Relaxed point defects in AgCu3In4Te8 (P1)

Each is one defect in a periodic cell, named by the atoms that it adds and removes. Nearby atoms may have rearranged, and its site needn't be the most stable one. Unless it was free, the lattice is the bulk crystal's, which may come from another functional.

One interstitial Se atom (Ag3Cu9In12SeTe24, charge -2), loosely relaxed in r2SCAN+rVV10:
49
Lattice="-9.3816 -7.0027 -0.0243 -9.383 7.0034 0.0248 3.1276 -1.3808 -11.2093" pbc="T T T"
Ag -6.233 -8.333 -11.138
Te -7.509 -3.521 -10.631
Te -4.644 3.488 -10.603
Se -9.366 2.576 -10.449
Te -2.923 -2.931 -9.873
In -6.872 1.802 -9.782
In -9.206 -5.559 -9.707
In -12.42 1.334 -9.654
Te -10.651 -0.76 -9.063
Te 1.647 -0.782 -8.865
Te -4.892 -0.103 -8.94
In -5.635 -2.832 -8.573
In -0.222 -2.882 -8.381
In -12.451 -2.828 -8.406
Te -10.866 -4.986 -7.49
Te -4.765 -5.291 -7.368
Te -7.889 2.12 -7.117
Cu -9.186 -0.115 -7.015
Cu -3.171 0.095 -6.997
Cu -15.712 -0.184 -6.794
Te -7.775 -2.21 -6.493
Te -14.206 -2.2 -6.282
Te -1.896 -2.057 -6.249
Cu -9.243 -4.155 -5.658
Cu -12.519 2.736 -5.633
Cu -6.145 2.791 -5.421
Te -10.96 0.689 -5.275
Te -7.874 -6.256 -5.023
Te -4.638 0.789 -4.991
In -6.125 -1.53 -4.344
In -12.45 -1.443 -4.221
In -9.431 5.544 -4.193
Te -10.623 -3.507 -3.56
Te -4.417 -3.611 -3.524
Te -7.583 3.527 -3.45
In -9.182 1.23 -3.216
In -15.6 1.349 -2.813
In -2.988 1.396 -2.822
Te -7.735 -0.882 -2.156
Te -14.146 -0.906 -2.043
Te -1.576 -0.846 -1.975
Cu -12.268 3.991 -1.586
Cu -9.271 -2.837 -1.476
Cu -6.299 4.131 -1.336
Te -10.769 1.931 -1.119
Te -7.829 -4.83 -0.723
Te -4.6 2.29 -0.706
Ag -12.342 -0.087 -0.126
Ag -6.756 0.729 -0.133

One interstitial Se atom (Ag3Cu9In12SeTe24), loosely relaxed in r2SCAN+rVV10:
49
Lattice="-9.3816 -7.0027 -0.0243 -9.383 7.0034 0.0248 3.1276 -1.3808 -11.2093" pbc="T T T"
Ag -6.293 -8.353 -11.216
Ag -9.362 -1.373 -11.135
Te -4.365 3.653 -10.912
Te -1.359 -3.577 -10.67
Te -7.708 -3.503 -10.703
In -5.845 1.264 -10.335
In -9.405 -5.54 -9.776
In -12.502 1.426 -9.774
Te -10.883 -0.708 -8.971
Te -4.477 -0.735 -9.006
Te 1.633 -0.628 -8.948
Se -6.598 3.009 -8.681
In -12.667 -2.827 -8.405
In -6.264 -2.823 -8.411
In -0.108 -2.773 -8.286
Te -4.691 -4.983 -7.523
Te -11.006 -4.926 -7.534
Cu -6.262 -6.955 -6.978
Cu -9.473 -0.164 -6.952
Cu -3.201 0.147 -6.953
Te -8.268 2.066 -6.911
Te -14.343 -2.068 -6.264
Te -8.025 -2.145 -6.324
Te -1.921 -1.967 -6.273
Cu -9.418 -4.198 -5.653
Cu -3.146 -4.13 -5.649
Cu -6.34 2.92 -5.344
Te -7.876 -6.177 -5.123
Te -10.988 0.862 -5.123
Te -4.807 0.903 -5.102
In -12.486 -1.358 -4.303
In -6.237 -1.381 -4.277
In -0.059 -1.361 -4.255
Te -10.747 -3.463 -3.579
Te -4.517 -3.498 -3.568
Te -7.684 3.631 -3.33
In -6.295 -5.566 -2.888
In -9.356 1.412 -2.918
In -3.136 1.458 -2.907
Te -7.885 -0.809 -2.071
Te -1.677 -0.762 -2.05
Te -14.031 -0.696 -2.099
Cu -5.979 4.253 -1.556
Cu -9.398 -2.801 -1.504
Cu -3.114 -2.803 -1.547
Te -11.068 2.168 -0.857
Te -7.934 -4.766 -0.768
Te -4.765 2.191 -0.756
Ag -6.154 -0.091 -0.045

One interstitial Se atom (Ag3Cu9In12SeTe24, charge +2), relaxed in r2SCAN+rVV10:
49
Lattice="-9.3816 -7.0027 -0.0243 -9.383 7.0034 0.0248 3.1276 -1.3808 -11.2093" pbc="T T T"
Ag -9.41 -1.431 -11.175
Te -1.441 -3.55 -10.728
Te -7.722 -3.524 -10.694
Te -4.563 3.498 -10.735
In -6.163 1.356 -9.972
In -9.426 -5.576 -9.843
In -12.514 1.429 -9.714
Te -10.829 -0.683 -8.953
Te -4.563 -0.711 -9.039
Te 1.724 -0.599 -9.003
In 0.059 -2.757 -8.519
In -12.523 -2.85 -8.431
In -6.317 -2.8 -8.394
Te -7.595 2.017 -7.621
Te -10.941 -4.984 -7.526
Te -4.733 -4.945 -7.486
Cu -6.299 -6.902 -6.968
Cu -9.329 0.123 -6.951
Cu -3.264 0.18 -7.037
Se -10.355 2.335 -6.586
Te -14.39 -2.077 -6.452
Te -1.842 -1.853 -6.366
Te -8.101 -2.053 -6.327
Cu -9.427 -4.154 -5.641
Cu -3.094 -4.115 -5.595
Cu -6.217 2.826 -5.636
Te -7.872 -6.131 -5.108
Te -4.732 0.819 -5.056
Te -11.149 0.567 -4.787
In -6.277 -1.399 -4.276
In -12.807 -1.789 -4.21
In -0.017 -1.341 -4.245
Te -4.494 -3.476 -3.563
Te -7.658 3.515 -3.631
Te -10.755 -3.554 -3.532
In -6.259 -5.576 -2.887
In -3.118 1.345 -2.809
In -9.28 1.409 -2.782
Te -7.878 -0.866 -2.043
Te -1.62 -0.856 -2.011
Te -14.205 -0.825 -2.018
Cu -9.401 -2.837 -1.471
Cu -12.501 4.151 -1.479
Cu -6.311 4.155 -1.545
Te -7.882 -4.77 -0.759
Te -11.083 2.142 -0.794
Te -4.836 2.204 -0.781
Ag -9.342 -6.975 -0.035
Ag -6.205 -0.048 -0.031

One interstitial Se atom (Ag3Cu9In12SeTe24, charge -1, atomic moments summing to 0.7 μB), loosely relaxed in r2SCAN+rVV10:
49
Lattice="-9.3816 -7.0027 -0.0243 -9.383 7.0034 0.0248 3.1276 -1.3808 -11.2093" pbc="T T T"
Ag -9.484 -1.389 -11.206
Ag -3.097 -1.538 -11.123
Te -13.627 -2.614 -10.944
In -5.303 1.3 -10.869
Te -7.77 -3.501 -10.671
Te -1.379 -3.607 -10.644
In -9.408 -5.582 -9.734
In -12.486 1.36 -9.733
Se -6.098 3.034 -9.058
Te -10.8 -0.702 -8.893
Te -4.55 -0.718 -8.915
Te 1.644 -0.657 -8.901
In -6.262 -2.82 -8.403
In -12.685 -2.821 -8.332
In -9.407 4.13 -8.261
Te -11.038 -4.954 -7.516
Te -4.73 -5.02 -7.521
Te -7.895 2.01 -7.259
Cu -9.343 -0.057 -6.938
Cu -15.661 0.024 -6.875
Cu -3.164 0.065 -6.903
Te -8.029 -2.148 -6.303
Te -1.865 -2.058 -6.3
Te -14.327 -2.063 -6.188
Cu -3.166 -4.185 -5.658
Cu -9.458 -4.182 -5.639
Cu -6.333 2.89 -5.432
Te -10.979 0.822 -5.191
Te -7.912 -6.168 -5.081
Te -4.796 0.846 -5.068
In -0.057 -1.395 -4.259
In -6.258 -1.428 -4.228
In -12.529 -1.29 -4.192
Te -4.513 -3.556 -3.551
Te -10.788 -3.445 -3.564
Te -7.711 3.545 -3.409
In -9.504 1.432 -2.927
In -3.159 1.468 -2.877
In -6.294 -5.621 -2.832
Te -1.731 -0.809 -2.076
Te -7.905 -0.712 -2.065
Te -14.248 -0.92 -2.028
Cu -9.466 -2.653 -1.521
Cu -12.511 4.116 -1.476
Cu -6.519 3.93 -1.187
Te -7.914 -4.557 -0.806
Te -11.065 2.139 -0.757
Te -4.788 2.121 -0.686
Ag -9.653 -6.603 -0.162

One interstitial Se atom (Ag3Cu9In12SeTe24, charge +1, atomic moments summing to 0.7 μB), loosely relaxed in r2SCAN+rVV10:
49
Lattice="-9.3816 -7.0027 -0.0243 -9.383 7.0034 0.0248 3.1276 -1.3808 -11.2093" pbc="T T T"
Ag 3.11 -1.368 -11.196
Ag -9.299 -1.337 -11.189
Te -4.405 3.596 -10.902
Te -1.392 -3.554 -10.668
Te -7.729 -3.52 -10.7
In -5.816 1.234 -10.204
In -9.412 -5.576 -9.797
In -3.144 -5.559 -9.788
Te -4.447 -0.797 -8.987
Te -10.842 -0.678 -9.015
Te 1.649 -0.655 -8.956
In -12.557 -2.819 -8.445
In -6.284 -2.839 -8.417
In -0.228 -2.648 -8.292
Se -6.467 2.918 -8.34
Te -10.989 -4.955 -7.53
Te -4.692 -4.971 -7.497
Cu -6.277 -6.924 -6.981
Te -8.509 2.026 -6.988
Cu -9.581 -0.274 -6.873
Cu -3.22 0.152 -6.943
Te -8.013 -2.164 -6.31
Te -14.223 -1.952 -6.301
Te -1.951 -1.942 -6.216
Cu -6.331 2.934 -5.813
Cu -9.416 -4.2 -5.651
Cu -3.17 -4.11 -5.613
Te -7.867 -6.167 -5.114
Te -11.028 0.876 -5.06
Te -4.839 0.898 -5.123
In -6.247 -1.384 -4.258
In -12.456 -1.385 -4.204
In -0.028 -1.356 -4.247
Te -10.734 -3.499 -3.564
Te -7.569 3.586 -3.574
Te -4.496 -3.466 -3.513
In -6.286 -5.539 -2.884
In -9.305 1.446 -2.911
In -3.161 1.446 -2.926
Te -7.911 -0.817 -2.074
Te -14.068 -0.694 -2.063
Te -1.656 -0.748 -2.056
Cu -6.057 4.236 -1.625
Cu -9.406 -2.813 -1.484
Cu -3.081 -2.773 -1.489
Te -7.938 -4.773 -0.757
Te -10.991 2.233 -0.815
Te -4.786 2.199 -0.781
Ag -6.178 -0.071 -0.083
